Relaxed structures from a DFT study of Pt on Ge's site at the perfect screw dislocation in Ge (Fd-3m)

They can include metastable forms and reference structures, such as a clean host or a free molecule. Learned potentials proposed many of the starting structures, and made any amorphous part.

The defect in the dipole's cell (Ge575Pt, charge +2), relaxed in r2SCAN:
576
Lattice="21.2816 -19.7002 2.0054 20.7081 19.7002 -2.014 0 0 16.0607" pbc="T T T"
Ge 30.176 10.259 -1.016
Ge 27.84 9.489 -0.794
Ge 13.864 6.905 -0.657
Ge 13.866 9.364 -0.721
Ge 25.529 6.212 -0.59
Ge 16.184 10.205 -0.588
Ge 23.176 10.28 -0.583
Ge 16.181 12.668 -0.552
Ge 25.487 13.591 -0.622
Ge 18.554 6.139 -0.493
Ge 20.869 6.979 -0.488
Ge 20.857 9.442 -0.534
Ge 23.168 12.746 -0.527
Ge 18.496 13.506 -0.482
Ge 18.59 3.678 -0.341
Ge 18.473 15.967 -0.341
Ge 20.778 16.82 -0.324
Ge 20.713 19.277 -0.059
Ge 16.451 0.381 -0.023
Ge 23.368 0.442 -0.021
Ge 40.801 0.403 -0.003
Ge 14.191 -0.469 0.055
Ge 5.834 0.474 0.081
Ge 30.077 0.589 0.14
Ge 25.766 -3.642 0.44
Ge 14.116 -2.933 0.381
Ge 5.712 2.924 0.375
Ge 36.069 3.625 0.384
Ge 33.756 2.758 0.496
Ge 28.075 -2.77 0.586
Ge 8.044 3.676 0.633
Ge 11.827 -6.29 0.747
Ge 11.835 -3.87 0.67
Ge 8.042 6.155 0.739
Ge 30.439 -6.926 0.912
Ge 31.364 6.988 0.859
Ge 31.365 9.445 0.941
Ge 30.449 -9.407 0.977
Ge 10.353 9.429 1.02
Ge 9.472 -6.981 1.076
Ge 10.355 6.96 1.097
Ge 32.765 -6.154 1.237
Ge 29.014 6.305 1.186
Ge 12.69 10.2 1.239
Ge 32.754 -3.674 1.338
Ge 29.012 3.893 1.252
Ge 26.678 10.289 1.268
Ge 26.674 12.759 1.335
Ge 7.065 -2.771 1.432
Ge 12.751 2.803 1.408
Ge 15.048 6.108 1.398
Ge 24.364 7 1.441
Ge 17.359 9.403 1.436
Ge 24.353 9.465 1.408
Ge 15.003 13.485 1.443
Ge 26.732 2.979 1.531
Ge 22.045 6.167 1.527
Ge 17.368 6.941 1.487
Ge 19.676 10.24 1.473
Ge 19.666 12.702 1.52
Ge 21.98 13.543 1.504
Ge 4.751 -3.638 1.554
Ge 35.09 -2.932 1.586
Ge 15.07 3.645 1.552
Ge 10.755 -0.563 1.68
Ge 19.769 2.859 1.701
Ge 22.078 3.704 1.674
Ge 21.95 16.004 1.655
Ge 34.954 -0.483 1.872
Ge 26.825 0.551 1.944
Ge 17.551 -0.449 2.042
Ge 2.286 0.439 1.981
Ge 12.972 0.375 1.97
Ge 19.857 0.403 1.994
Ge 37.279 0.374 1.98
Ge 24.533 -0.365 2.066
Ge 6.974 -0.336 2.111
Ge 20.036 -16.84 2.273
Ge 22.34 -15.983 2.294
Ge 22.272 -3.676 2.328
Ge 17.6 -2.908 2.291
Ge 37.247 2.823 2.348
Ge 22.32 -13.523 2.44
Ge 15.29 -3.748 2.39
Ge 24.59 -2.825 2.399
Ge 4.54 3.743 2.387
Ge 17.655 -12.762 2.476
Ge 24.634 -12.68 2.518
Ge 17.652 -10.297 2.535
Ge 19.97 -9.453 2.495
Ge 19.967 -6.988 2.454
Ge 15.304 -6.207 2.53
Ge 22.284 -6.142 2.47
Ge 15.335 -13.605 2.564
Ge 24.633 -10.217 2.558
Ge 26.95 -6.913 2.644
Ge 10.625 -2.889 2.616
Ge 32.549 3.632 2.625
Ge 12.991 -9.488 2.733
Ge 26.95 -9.374 2.703
Ge 12.991 -7.038 2.742
Ge 29.974 0.569 2.734
Ge 29.254 -3.539 2.776
Ge 9.198 3.012 2.766
Ge 32.542 6.103 2.785
Ge 29.26 -6.061 2.864
Ge 9.102 0.602 3.049
Ge 30.176 10.267 3.006
Ge 33.97 -7.046 3.239
Ge 8.299 -6.128 3.155
Ge 30.205 2.962 3.152
Ge 11.544 6.12 3.174
Ge 8.313 -3.653 3.279
Ge 11.55 3.648 3.319
Ge 27.851 7.016 3.262
Ge 13.858 9.4 3.298
Ge 27.845 9.478 3.256
Ge 31.6 -2.878 3.37
Ge 25.535 6.182 3.447
Ge 13.869 6.934 3.363
Ge 16.184 10.214 3.427
Ge 23.172 10.271 3.43
Ge 25.482 13.578 3.381
Ge 18.545 6.131 3.518
Ge 20.863 6.971 3.523
Ge 20.853 9.434 3.478
Ge 16.174 12.675 3.462
Ge 23.165 12.735 3.485
Ge 18.49 13.515 3.533
Ge 36.27 -3.755 3.587
Ge 3.544 -2.836 3.62
Ge 16.264 2.82 3.618
Ge 25.565 3.714 3.568
Ge 38.578 -2.913 3.685
Ge 23.25 2.887 3.703
Ge 18.577 3.667 3.667
Ge 18.466 15.977 3.676
Ge 20.771 16.825 3.695
Pt 28.021 -0.4 3.849
Ge 38.52 -0.454 3.929
Ge 3.379 -0.391 3.98
Ge 21.029 -0.422 4.025
Ge 16.315 0.372 3.996
Ge 23.32 0.431 4.009
Ge 33.882 0.376 3.99
Ge 40.823 0.399 3.982
Ge 20.69 19.281 3.98
Ge 13.992 -0.485 4.103
Ge 5.636 0.462 4.061
Ge 23.518 -16.806 4.277
Ge 18.853 -16.03 4.312
Ge 18.77 -3.728 4.314
Ge 21.078 -2.88 4.297
Ge 31.624 -0.546 4.27
Ge 14.112 -2.935 4.394
Ge 5.71 2.925 4.391
Ge 36.056 3.642 4.416
Ge 18.83 -13.567 4.465
Ge 25.806 -13.499 4.528
Ge 21.146 -12.721 4.456
Ge 21.14 -10.258 4.506
Ge 16.476 -7.026 4.526
Ge 23.452 -6.953 4.506
Ge 18.791 -6.19 4.454
Ge 25.771 -3.652 4.471
Ge 14.162 -12.79 4.618
Ge 16.478 -9.49 4.558
Ge 23.459 -9.416 4.551
Ge 25.774 -6.119 4.615
Ge 11.777 -3.684 4.647
Ge 33.734 2.802 4.555
Ge 28.126 -12.683 4.704
Ge 14.163 -10.332 4.691
Ge 28.126 -10.225 4.724
Ge 11.781 -6.164 4.748
Ge 28.047 -2.696 4.723
Ge 7.989 3.863 4.688
Ge 7.998 6.283 4.771
Ge 30.452 -6.972 4.912
Ge 31.351 6.934 4.863
Ge 31.351 9.405 4.949
Ge 30.452 -9.438 4.976
Ge 10.359 9.433 5.037
Ge 9.465 -6.966 5.104
Ge 10.352 6.972 5.106
Ge 32.809 -6.29 5.233
Ge 29.038 6.11 5.208
Ge 32.817 -3.87 5.306
Ge 29.05 3.616 5.289
Ge 12.689 10.211 5.284
Ge 26.659 10.311 5.281
Ge 7.074 -2.813 5.414
Ge 15.046 6.092 5.409
Ge 17.358 9.4 5.449
Ge 24.346 9.463 5.423
Ge 26.656 12.769 5.354
Ge 12.76 2.764 5.454
Ge 26.751 2.767 5.53
Ge 22.036 6.166 5.54
Ge 17.366 6.934 5.503
Ge 24.354 6.997 5.452
Ge 19.677 10.239 5.485
Ge 19.67 12.704 5.53
Ge 15.007 13.485 5.465
Ge 21.986 13.547 5.515
Ge 4.755 -3.66 5.555
Ge 35.095 -2.94 5.595
Ge 15.078 3.623 5.571
Ge 9.069 0.555 5.692
Ge 19.756 2.857 5.71
Ge 22.065 3.704 5.681
Ge 21.96 16.011 5.665
Ge 35.132 -0.475 5.901
Ge 26.84 0.253 5.853
Ge 17.544 -0.455 6.006
Ge 6.854 -0.385 5.976
Ge 24.483 -0.428 6.044
Ge 2.282 0.437 6.048
Ge 19.832 0.399 5.975
Ge 37.403 0.373 5.986
Ge 12.852 0.33 6.132
Ge 20.04 -16.845 6.282
Ge 22.345 -15.996 6.305
Ge 22.233 -3.707 6.345
Ge 17.588 -2.912 6.295
Ge 15.281 -3.758 6.408
Ge 24.539 -2.871 6.406
Ge 37.265 2.818 6.353
Ge 4.537 3.741 6.4
Ge 22.323 -13.534 6.453
Ge 17.651 -12.76 6.495
Ge 24.637 -12.694 6.532
Ge 19.963 -9.461 6.513
Ge 19.953 -7 6.474
Ge 15.298 -6.219 6.537
Ge 22.266 -6.164 6.489
Ge 15.333 -13.597 6.593
Ge 17.647 -10.298 6.553
Ge 24.629 -10.235 6.573
Ge 9.198 2.878 6.634
Ge 12.974 -9.502 6.717
Ge 26.954 -9.426 6.713
Ge 12.975 -7.039 6.706
Ge 26.947 -6.964 6.658
Ge 29.267 -3.706 6.743
Ge 32.498 3.632 6.691
Ge 10.626 -3.017 6.779
Ge 32.519 6.106 6.816
Ge 29.272 -6.165 6.867
Ge 31.683 -0.623 6.939
Ge 30.171 10.244 7.012
Ge 10.723 -0.607 7.066
Ge 8.277 -6.125 7.18
Ge 31.613 -3.033 7.237
Ge 11.525 6.112 7.183
Ge 27.84 7.005 7.215
Ge 27.837 9.463 7.233
Ge 33.968 -7.032 7.301
Ge 8.273 -3.655 7.328
Ge 30.187 2.857 7.344
Ge 11.51 3.638 7.303
Ge 13.867 9.362 7.307
Ge 25.539 6.139 7.424
Ge 13.864 6.903 7.373
Ge 16.184 10.205 7.442
Ge 23.174 10.28 7.443
Ge 25.485 13.591 7.408
Ge 25.565 3.655 7.546
Ge 18.551 6.138 7.536
Ge 20.867 6.978 7.539
Ge 20.855 9.442 7.495
Ge 16.181 12.668 7.476
Ge 23.166 12.746 7.502
Ge 18.496 13.506 7.547
Ge 36.272 -3.756 7.598
Ge 3.564 -2.839 7.625
Ge 16.279 2.827 7.644
Ge 38.575 -2.911 7.709
Ge 23.237 2.871 7.701
Ge 18.586 3.676 7.686
Ge 18.473 15.968 7.687
Ge 20.778 16.822 7.705
Ge 33.822 0.317 7.868
Ge 38.513 -0.455 7.985
Ge 3.517 -0.39 8.001
Ge 20.972 -0.429 8.025
Ge 27.827 -0.436 8.047
Ge 16.449 0.379 8.002
Ge 23.272 0.417 7.989
Ge 40.798 0.403 8.017
Ge 20.711 19.28 7.964
Ge 14.188 -0.469 8.082
Ge 5.835 0.474 8.111
Ge 23.512 -16.804 8.301
Ge 18.862 -16.026 8.321
Ge 18.751 -3.727 8.329
Ge 21.057 -2.885 8.312
Ge 30.035 0.538 8.305
Ge 14.113 -2.936 8.411
Ge 5.713 2.923 8.405
Ge 36.063 3.619 8.419
Ge 18.835 -13.566 8.477
Ge 21.148 -12.725 8.467
Ge 21.14 -10.263 8.52
Ge 16.462 -7.03 8.544
Ge 23.449 -6.965 8.519
Ge 18.777 -6.191 8.469
Ge 25.753 -3.674 8.47
Ge 33.749 2.753 8.538
Ge 25.807 -13.501 8.552
Ge 14.143 -12.78 8.639
Ge 16.469 -9.493 8.575
Ge 23.457 -9.425 8.565
Ge 25.768 -6.134 8.62
Ge 28.081 -2.846 8.65
Ge 14.142 -10.31 8.706
Ge 11.832 -3.875 8.7
Ge 8.045 3.673 8.664
Ge 28.121 -12.667 8.772
Ge 28.125 -10.216 8.773
Ge 11.823 -6.297 8.777
Ge 8.043 6.151 8.772
Ge 30.464 -6.988 8.935
Ge 31.349 6.968 8.893
Ge 30.463 -9.449 9.003
Ge 31.356 9.43 8.971
Ge 9.469 -6.992 9.105
Ge 10.358 6.951 9.133
Ge 10.358 9.416 9.059
Ge 28.996 6.269 9.219
Ge 32.777 -6.175 9.265
Ge 28.987 3.848 9.29
Ge 12.694 10.191 9.272
Ge 26.678 10.284 9.29
Ge 32.777 -3.697 9.359
Ge 12.75 2.805 9.441
Ge 15.048 6.108 9.429
Ge 24.368 6.982 9.447
Ge 24.355 9.452 9.424
Ge 26.673 12.755 9.36
Ge 7.064 -2.771 9.463
Ge 17.369 6.939 9.518
Ge 17.358 9.402 9.467
Ge 19.675 10.24 9.502
Ge 15.009 13.482 9.474
Ge 21.978 13.545 9.532
Ge 4.749 -3.638 9.584
Ge 35.105 -2.939 9.613
Ge 26.711 2.899 9.591
Ge 15.071 3.644 9.585
Ge 22.044 6.161 9.551
Ge 19.664 12.703 9.551
Ge 10.758 -0.564 9.711
Ge 19.763 2.855 9.727
Ge 22.074 3.698 9.695
Ge 21.948 16.005 9.685
Ge 34.985 -0.489 9.89
Ge 24.375 -0.407 10.05
Ge 2.285 0.44 10.008
Ge 12.975 0.376 10.002
Ge 19.835 0.398 10.025
Ge 26.632 0.44 9.952
Ge 37.3 0.373 10.001
Ge 17.535 -0.452 10.075
Ge 6.973 -0.336 10.142
Ge 20.035 -16.84 10.301
Ge 22.339 -15.986 10.323
Ge 17.592 -2.912 10.323
Ge 15.283 -3.752 10.422
Ge 22.237 -3.701 10.353
Ge 24.544 -2.854 10.405
Ge 37.253 2.822 10.377
Ge 4.54 3.743 10.417
Ge 22.319 -13.525 10.47
Ge 17.651 -12.769 10.507
Ge 24.633 -12.686 10.548
Ge 19.963 -9.464 10.526
Ge 19.954 -7 10.484
Ge 22.268 -6.161 10.499
Ge 15.331 -13.61 10.596
Ge 17.645 -10.304 10.566
Ge 24.633 -10.224 10.589
Ge 15.298 -6.212 10.562
Ge 10.625 -2.89 10.646
Ge 26.949 -9.383 10.733
Ge 26.955 -6.925 10.674
Ge 32.548 3.641 10.669
Ge 12.983 -9.498 10.764
Ge 12.984 -7.046 10.773
Ge 29.314 -3.67 10.768
Ge 9.199 3.011 10.798
Ge 32.544 6.11 10.82
Ge 29.294 -6.138 10.876
Ge 30.101 0.589 10.94
Ge 30.176 10.27 11.035
Ge 9.103 0.601 11.081
Ge 8.298 -6.13 11.183
Ge 30.197 3.001 11.211
Ge 11.544 6.122 11.213
Ge 33.979 -7.056 11.27
Ge 8.313 -3.655 11.308
Ge 27.844 7.025 11.285
Ge 13.859 9.4 11.333
Ge 27.843 9.484 11.281
Ge 31.629 -2.907 11.389
Ge 11.55 3.649 11.354
Ge 13.87 6.933 11.397
Ge 23.174 10.267 11.449
Ge 25.482 13.577 11.407
Ge 18.548 6.129 11.549
Ge 25.525 6.2 11.465
Ge 20.854 9.432 11.506
Ge 16.185 10.213 11.46
Ge 16.174 12.675 11.496
Ge 23.165 12.732 11.509
Ge 36.278 -3.759 11.619
Ge 25.541 3.742 11.585
Ge 20.866 6.968 11.551
Ge 18.489 13.515 11.566
Ge 38.584 -2.914 11.716
Ge 3.542 -2.835 11.65
Ge 16.267 2.82 11.651
Ge 23.238 2.891 11.73
Ge 18.582 3.665 11.7
Ge 18.465 15.977 11.71
Ge 20.771 16.825 11.728
Ge 27.979 -0.349 11.889
Ge 38.535 -0.454 11.956
Ge 3.376 -0.389 12.009
Ge 16.32 0.372 12.037
Ge 23.282 0.436 12.036
Ge 33.976 0.373 12.021
Ge 40.833 0.401 12.01
Ge 20.69 19.281 12.014
Ge 13.995 -0.483 12.14
Ge 21.003 -0.421 12.062
Ge 5.634 0.463 12.091
Ge 23.519 -16.805 12.306
Ge 18.857 -16.029 12.342
Ge 18.766 -3.728 12.347
Ge 21.073 -2.878 12.329
Ge 31.767 -0.577 12.292
Ge 14.113 -2.934 12.428
Ge 5.71 2.927 12.422
Ge 36.067 3.646 12.447
Ge 18.832 -13.566 12.495
Ge 21.148 -12.721 12.486
Ge 21.142 -10.256 12.536
Ge 23.456 -6.95 12.532
Ge 18.79 -6.189 12.485
Ge 25.748 -3.639 12.477
Ge 25.806 -13.5 12.559
Ge 16.479 -9.488 12.588
Ge 23.46 -9.415 12.58
Ge 16.475 -7.026 12.557
Ge 25.776 -6.108 12.634
Ge 28.064 -2.777 12.603
Ge 33.751 2.802 12.581
Ge 14.164 -12.787 12.65
Ge 28.126 -12.683 12.735
Ge 14.164 -10.33 12.722
Ge 11.778 -3.683 12.678
Ge 7.989 3.864 12.719
Ge 28.127 -10.226 12.756
Ge 11.781 -6.163 12.779
Ge 7.998 6.284 12.803
Ge 30.464 -6.986 12.949
Ge 31.361 6.96 12.895
Ge 30.455 -9.445 13.014
Ge 31.358 9.425 12.98
Ge 9.465 -6.964 13.133
Ge 10.349 6.98 13.145
Ge 10.354 9.446 13.08
Ge 29.041 6.167 13.241
Ge 32.82 -6.299 13.265
Ge 32.829 -3.88 13.343
Ge 29.045 3.694 13.325
Ge 12.688 10.215 13.319
Ge 26.659 10.318 13.308
Ge 7.073 -2.813 13.443
Ge 15.048 6.093 13.442
Ge 24.344 9.476 13.449
Ge 26.657 12.774 13.382
Ge 12.762 2.765 13.487
Ge 17.369 6.934 13.534
Ge 24.349 7.016 13.477
Ge 17.36 9.399 13.481
Ge 19.68 10.238 13.515
Ge 15.005 13.487 13.501
Ge 21.988 13.543 13.544
Ge 4.755 -3.661 13.584
Ge 35.107 -2.94 13.627
Ge 26.716 2.931 13.593
Ge 15.08 3.624 13.604
Ge 22.038 6.171 13.572
Ge 19.671 12.702 13.561
Ge 9.068 0.554 13.723
Ge 19.762 2.859 13.746
Ge 22.069 3.708 13.717
Ge 21.961 16.008 13.695
Ge 35.188 -0.476 13.941
Ge 26.831 0.485 13.889
Ge 6.852 -0.385 14.006
Ge 24.521 -0.381 14.04
Ge 19.851 0.403 14.03
Ge 37.443 0.375 14.025
Ge 17.557 -0.451 14.052
Ge 2.281 0.438 14.08
Ge 12.853 0.331 14.166
Ge 20.045 -16.843 14.312
Ge 22.349 -15.992 14.335
Ge 17.596 -2.908 14.331
Ge 15.287 -3.753 14.441
Ge 22.257 -3.68 14.372
Ge 24.57 -2.829 14.43
Ge 37.277 2.82 14.383
Ge 4.538 3.745 14.431
Ge 22.327 -13.53 14.484
Ge 17.658 -12.754 14.526
Ge 19.971 -9.451 14.543
Ge 19.965 -6.987 14.503
Ge 22.281 -6.144 14.516
Ge 15.341 -13.592 14.623
Ge 24.641 -12.687 14.562
Ge 17.654 -10.29 14.583
Ge 24.634 -10.226 14.603
Ge 15.303 -6.213 14.569
Ge 12.981 -9.491 14.747
Ge 26.957 -9.409 14.74
Ge 12.98 -7.03 14.737
Ge 26.951 -6.943 14.681
Ge 29.263 -3.647 14.74
Ge 9.198 2.879 14.664
Ge 32.517 3.654 14.708
Ge 10.627 -3.015 14.809
Ge 32.532 6.126 14.843
Ge 29.27 -6.118 14.877
Ge 31.731 -0.611 14.907
Ge 10.723 -0.606 15.097
Ge 8.278 -6.122 15.209
Ge 11.525 6.113 15.214
Ge 33.965 -7.029 15.341
Ge 31.617 -3.013 15.256
Ge 30.201 2.92 15.345
Ge 11.509 3.64 15.334
Ge 27.842 7.04 15.253
Ge 8.274 -3.653 15.357
Ge 36.268 -3.755 15.637
Ge 25.547 3.759 15.592
Ge 38.573 -2.911 15.745
Ge 3.565 -2.84 15.655
Ge 16.283 2.828 15.676
Ge 23.251 2.896 15.743
Ge 33.844 0.323 15.883
Ge 38.519 -0.456 16.033
Ge 3.517 -0.391 16.032
Ge 27.857 -0.352 16.008
Ge 21.041 -0.41 16.075
Ge 23.513 -16.802 16.333
Ge 21.085 -2.869 16.347
Ge 18.87 -16.02 16.353
Ge 18.772 -3.714 16.361
Ge 18.842 -13.56 16.508
Ge 21.154 -12.716 16.497
Ge 21.148 -10.254 16.55
Ge 23.46 -6.949 16.548
Ge 18.79 -6.179 16.499
Ge 25.808 -13.495 16.583
Ge 16.478 -9.482 16.604
Ge 23.463 -9.412 16.594
Ge 16.473 -7.019 16.574
Ge 25.777 -6.109 16.647
Ge 14.154 -12.766 16.667
Ge 14.151 -10.298 16.736
Ge 28.121 -12.658 16.801
Ge 28.122 -10.203 16.8
